Relaxed surfaces of RbBC8 (Pm)

Miller indices refer to the conventional cell with roughly a = 5.0 Å, b = 5.6 Å, c = 19.6 Å, beta = 93.7°. A slab's termination, or an adsorbate's site, needn't be the most stable one. Unless it was free, the lattice is the bulk crystal's, which may come from another functional.

A (010) slab (8 B, 64 C and 8 Rb atoms), relaxed in r2SCAN+rVV10 with the first 4 atoms held:
80
Lattice="5.0285 0 0 1.2605 19.5987 0 0 0 27.1441" pbc="T T F"
Rb 5.035 0.231 13.572
Rb 3.764 6.383 13.572
Rb 1.258 10.903 13.572
Rb 3.773 15.318 13.572
Rb 3.784 6.685 8.113
Rb 3.783 15.311 8.215
C 1.235 0.699 10.696
C 3.806 0.703 10.696
C 5.037 1.42 10.684
B 2.518 1.456 10.696
C 2.517 2.95 10.705
C 5.038 2.884 10.702
C 1.258 3.632 10.715
C 3.782 3.612 10.714
C 3.787 5.037 10.741
C 1.256 5.066 10.74
C 1.265 9.433 10.734
C 2.507 10.137 10.728
C 5.05 10.136 10.728
C 2.49 11.564 10.731
C 5.068 11.563 10.731
C 1.264 12.294 10.738
C 2.511 18.873 10.729
C 5.049 18.875 10.729
C 2.535 5.762 10.758
C 5.021 5.775 10.759
C 2.557 7.195 10.782
C 4.999 7.204 10.785
B 1.265 7.942 10.77
C 3.777 7.944 10.788
C 3.778 9.404 10.754
B 3.779 12.308 10.759
C 1.265 13.765 10.784
C 3.779 13.799 10.803
C 2.531 14.502 10.81
C 5.027 14.502 10.811
C 2.549 15.937 10.813
C 5.01 15.937 10.814
B 1.265 16.687 10.795
C 3.78 16.675 10.808
C 3.78 18.137 10.763
C 1.266 18.177 10.75
C 3.768 9.425 16.349
C 1.255 9.451 16.326
C 2.501 10.159 16.33
C 5.036 10.157 16.33
C 2.484 11.592 16.345
C 5.054 11.592 16.345
C 1.256 18.195 16.329
C 2.506 18.896 16.349
C 5.035 18.897 16.349
C 1.229 0.73 16.391
C 3.793 0.734 16.392
B 2.509 1.491 16.427
C 5.027 1.458 16.408
C 5.027 2.918 16.447
C 2.55 7.217 16.411
C 4.986 7.225 16.41
B 1.255 7.959 16.369
C 3.766 7.957 16.393
C 1.254 12.331 16.354
B 3.769 12.341 16.374
C 1.255 13.795 16.392
C 3.77 13.83 16.417
C 2.525 14.53 16.418
C 5.013 14.53 16.418
C 2.544 15.958 16.409
C 4.996 15.958 16.41
B 1.255 16.703 16.37
C 3.77 16.687 16.406
C 3.771 18.159 16.37
C 2.508 2.983 16.461
C 3.771 3.647 16.464
C 1.249 3.668 16.459
C 1.246 5.098 16.455
C 3.776 5.07 16.471
C 2.527 5.791 16.456
C 5.009 5.803 16.454
Rb 1.254 10.855 18.961
Rb 1.261 19.495 18.966

A (010) slab (8 B, 64 C and 8 Rb atoms), relaxed in r2SCAN+rVV10 with the first 40 atoms held:
80
Lattice="5.0285 0 0 1.2605 19.5987 0 0 0 24.3331" pbc="T T F"
Rb 5.035 0.231 10.761
Rb 3.764 6.383 10.761
Rb 1.258 10.903 10.761
Rb 3.773 15.318 10.761
C 1.232 0.72 13.572
C 3.799 0.724 13.572
C 5.032 1.443 13.572
B 2.513 1.477 13.572
C 5.032 2.905 13.572
C 2.512 2.971 13.572
C 3.777 3.632 13.572
C 1.254 3.653 13.572
C 1.25 5.085 13.572
C 3.781 5.056 13.572
C 2.53 5.779 13.572
C 5.015 5.791 13.572
C 2.552 7.21 13.572
C 4.992 7.218 13.572
B 1.259 7.955 13.572
C 3.771 7.954 13.572
C 1.259 9.446 13.572
C 3.772 9.419 13.572
C 2.504 10.152 13.572
C 5.042 10.15 13.572
C 2.486 11.583 13.572
C 5.06 11.582 13.572
C 1.259 12.317 13.572
B 3.773 12.329 13.572
C 1.259 13.785 13.572
C 3.774 13.819 13.572
C 2.528 14.521 13.572
C 5.02 14.521 13.572
C 2.546 15.952 13.572
C 5.002 15.952 13.572
B 1.26 16.7 13.572
C 3.775 16.685 13.572
C 1.26 18.191 13.572
C 3.775 18.152 13.572
C 2.509 18.888 13.572
C 5.042 18.89 13.572
C 3.791 5.096 7.947
C 1.237 0.753 7.96
C 3.81 0.757 7.959
B 2.522 1.513 7.965
C 5.039 1.476 7.951
C 5.039 2.942 7.966
C 2.521 3.007 7.977
C 1.261 3.694 7.971
C 3.786 3.671 7.965
C 1.259 5.123 7.966
C 2.542 5.819 7.957
C 5.021 5.832 7.956
C 2.564 7.245 7.984
C 4.999 7.254 7.984
B 1.268 7.992 7.998
C 3.78 7.99 7.99
C 1.269 9.485 8
C 3.781 9.456 8.008
C 2.511 10.188 7.996
C 5.052 10.187 7.995
C 2.493 11.618 7.999
C 5.071 11.617 7.997
C 1.268 12.351 7.994
B 3.782 12.365 8.002
C 1.269 13.821 8.005
C 3.783 13.858 7.996
C 2.537 14.557 7.991
C 5.027 14.557 7.992
C 2.557 15.987 7.991
C 5.009 15.986 7.992
B 1.268 16.735 7.998
C 3.783 16.719 7.985
C 1.268 18.228 7.992
C 3.784 18.187 7.992
C 2.514 18.924 7.976
C 5.052 18.925 7.976
Rb 0.007 0.098 16.304
Rb 3.761 6.531 16.344
Rb 1.257 10.867 16.342
Rb 3.773 15.295 16.333

A (010) slab (16 B, 128 C and 16 Rb atoms), relaxed in r2SCAN+rVV10:
160
Lattice="10.0571 0 0 1.2605 19.5987 0 0 0 27.1441" pbc="T T F"
Rb 0.302 0.09 8.179
Rb 8.803 6.764 8.156
Rb 3.785 10.84 8.175
Rb 8.627 15.059 8.203
C 5.06 1.44 10.639
C 3.83 0.721 10.669
C 6.286 0.717 10.658
B 2.547 1.478 10.737
B 7.567 1.475 10.695
C 5.06 2.904 10.66
C 10.09 2.905 10.748
C 2.542 2.972 10.706
C 7.568 2.969 10.697
C 3.807 3.636 10.671
C 8.832 3.631 10.727
C 1.284 3.655 10.726
C 6.308 3.653 10.683
C 1.281 5.087 10.723
C 3.81 5.059 10.662
C 6.304 5.085 10.708
C 8.837 5.055 10.75
C 2.561 5.782 10.688
C 5.04 5.794 10.681
C 2.582 7.209 10.718
C 5.018 7.217 10.718
C 3.799 7.95 10.732
C 2.557 14.522 10.733
C 5.045 14.523 10.742
C 2.576 15.95 10.712
C 5.028 15.95 10.717
C 3.803 16.682 10.707
C 3.806 18.15 10.743
C 6.317 18.192 10.713
C 5.073 18.89 10.697
C 7.561 18.89 10.703
C 1.266 0.721 10.818
C 8.855 0.724 10.761
C 10.09 1.445 10.789
C 7.584 5.779 10.762
C 10.073 5.792 10.768
C 7.606 7.212 10.811
C 10.051 7.22 10.809
B 1.29 7.956 10.77
B 6.312 7.956 10.772
C 8.827 7.96 10.831
C 1.285 9.447 10.764
C 3.799 9.415 10.797
C 6.316 9.447 10.767
C 8.828 9.421 10.791
C 2.528 10.151 10.795
C 5.072 10.15 10.795
C 7.558 10.154 10.764
C 10.099 10.152 10.761
C 2.513 11.584 10.804
C 5.088 11.583 10.806
C 7.54 11.582 10.767
C 10.118 11.581 10.758
C 1.284 12.317 10.765
B 3.8 12.335 10.84
C 6.316 12.316 10.775
B 8.829 12.325 10.796
C 1.288 13.784 10.771
C 3.801 13.822 10.758
C 6.314 13.784 10.793
C 8.829 13.814 10.847
C 7.579 14.518 10.845
C 10.077 14.517 10.808
C 7.598 15.953 10.822
C 10.059 15.951 10.781
B 1.29 16.697 10.754
B 6.312 16.701 10.759
C 8.829 16.686 10.796
C 1.29 18.187 10.8
C 8.83 18.152 10.759
C 2.543 18.885 10.811
C 10.097 18.887 10.782
Rb 5.025 0.275 13.501
Rb 3.795 6.304 13.522
Rb 3.834 15.364 13.522
Rb 10.054 0.275 13.643
Rb 8.823 6.304 13.622
Rb 1.283 10.901 13.57
Rb 6.311 10.901 13.574
Rb 8.863 15.364 13.622
C 6.295 0.721 16.326
C 2.578 7.212 16.333
C 5.022 7.22 16.335
C 3.798 7.96 16.314
C 8.828 9.415 16.347
C 7.557 10.151 16.349
C 10.1 10.15 16.349
C 7.541 11.584 16.34
C 10.116 11.583 16.338
B 3.8 12.325 16.348
B 8.829 12.335 16.304
C 3.801 13.814 16.297
C 2.551 14.518 16.299
C 5.049 14.517 16.336
C 2.57 15.953 16.323
C 3.801 16.686 16.348
C 6.319 18.187 16.344
C 7.571 18.885 16.333
C 3.827 0.724 16.384
C 5.062 1.445 16.355
B 2.539 1.475 16.449
B 7.575 1.478 16.407
C 5.062 2.905 16.396
C 2.539 2.969 16.447
C 7.571 2.972 16.439
C 3.803 3.631 16.417
C 6.313 3.655 16.418
C 1.276 5.085 16.436
C 3.809 5.055 16.394
C 6.31 5.087 16.421
C 2.555 5.779 16.382
C 5.045 5.792 16.376
C 7.611 7.209 16.426
C 10.047 7.217 16.427
B 1.284 7.956 16.372
B 6.318 7.956 16.374
C 8.827 7.95 16.413
C 1.288 9.447 16.378
C 3.799 9.421 16.353
C 6.314 9.447 16.38
C 2.529 10.154 16.38
C 5.071 10.152 16.384
C 2.512 11.582 16.378
C 5.089 11.581 16.386
C 1.287 12.316 16.369
C 6.313 12.317 16.38
C 1.285 13.784 16.351
C 6.316 13.784 16.373
C 8.83 13.822 16.386
C 7.585 14.522 16.411
C 10.073 14.523 16.402
C 7.605 15.95 16.432
C 5.03 15.951 16.363
C 10.057 15.95 16.427
B 1.284 16.701 16.385
B 6.319 16.697 16.39
C 8.831 16.682 16.437
C 8.834 18.15 16.401
C 1.288 18.192 16.431
C 3.802 18.152 16.385
C 2.532 18.89 16.442
C 5.069 18.887 16.362
C 10.101 18.89 16.447
C 1.257 0.717 16.486
C 8.858 0.721 16.475
C 10.088 1.44 16.505
C 10.088 2.904 16.484
C 8.835 3.636 16.473
C 1.279 3.653 16.461
C 8.838 5.059 16.482
C 7.59 5.782 16.456
C 10.069 5.794 16.463
Rb 3.599 15.059 18.941
Rb 5.33 0.09 18.965
Rb 3.774 6.764 18.988
Rb 8.814 10.84 18.969
